Relaxed structures from a DFT study of the aqueous equilibrium [SnCl2(H2O)4]²⁺ + Cl⁻ ⇌ [SnCl3(H2O)3]⁺ + H2O

They can include metastable forms and fragments. Learned potentials proposed many of the starting structures.

A dissolved species (3 Cl, 6 H, 3 O and 1 Sn atoms, charge +1, singlet), relaxed in B3LYP-D4 in a continuum of water:
13
pbc="F F F"
Sn 0.261 0.336 0.756
Cl 2.118 1.828 0.735
Cl -1.3 1.654 1.976
Cl 0.958 -1.16 2.472
O -1.284 -1.132 0.187
O -0.56 1.199 -1.102
O 1.278 -0.844 -0.804
H -1.971 -0.811 -0.427
H -1.745 -1.613 0.9
H -0.88 2.121 -1.075
H -0.01 1.112 -1.904
H 0.893 -1.72 -0.993
H 2.241 -0.97 -0.721

A dissolved species with 12 outer waters (3 Cl, 30 H, 15 O and 1 Sn atoms, charge +1, singlet), relaxed in B3LYP-D4 in a continuum of water:
49
pbc="F F F"
Sn -1.496 1.782 0.973
Cl -0.065 3.446 1.999
Cl -3.418 3.226 0.761
Cl -2.199 0.751 3.068
O -2.51 0.234 -0.065
O -0.909 2.353 -1.004
O 0.23 0.537 0.855
H -2.174 -0.03 -0.993
H -2.705 -0.628 0.43
H -0.662 3.32 -1.155
H -0.218 1.776 -1.459
H 0.125 -0.428 0.568
H 0.817 0.5 1.671
O -0.071 -1.968 3.144
H -0.849 -1.394 3.261
H -0.161 -2.664 3.813
O 3.78 0.332 0.976
H 3.164 0.215 1.727
H 4.582 -0.188 1.208
O -3.054 -2.097 0.991
H -2.509 -2.31 1.764
H -2.659 -2.614 0.251
O -3.354 0.309 -4.348
H -3.515 1.265 -4.299
H -3.025 0.163 -5.249
O 0.727 0.763 -2.311
H 1.415 0.195 -1.855
H 1.147 1.126 -3.106
O -1.676 -0.558 -2.382
H -0.788 -0.142 -2.5
H -2.248 -0.231 -3.12
O -0.271 4.855 -1.422
H 0.201 5.211 -0.651
H -1.063 5.413 -1.503
O -1.698 -3.005 -1.214
H -1.721 -2.214 -1.808
H -1.663 -3.788 -1.783
O 0.307 -2.02 0.377
H -0.385 -2.476 -0.157
H 0.16 -2.264 1.316
O 1.755 0.096 2.946
H 1.242 -0.704 3.206
H 1.7 0.707 3.697
O 2.438 -0.884 -1.083
H 2.956 -0.429 -0.371
H 1.787 -1.424 -0.588
O 6.093 -1.132 1.504
H 5.917 -2.083 1.576
H 6.523 -0.902 2.343
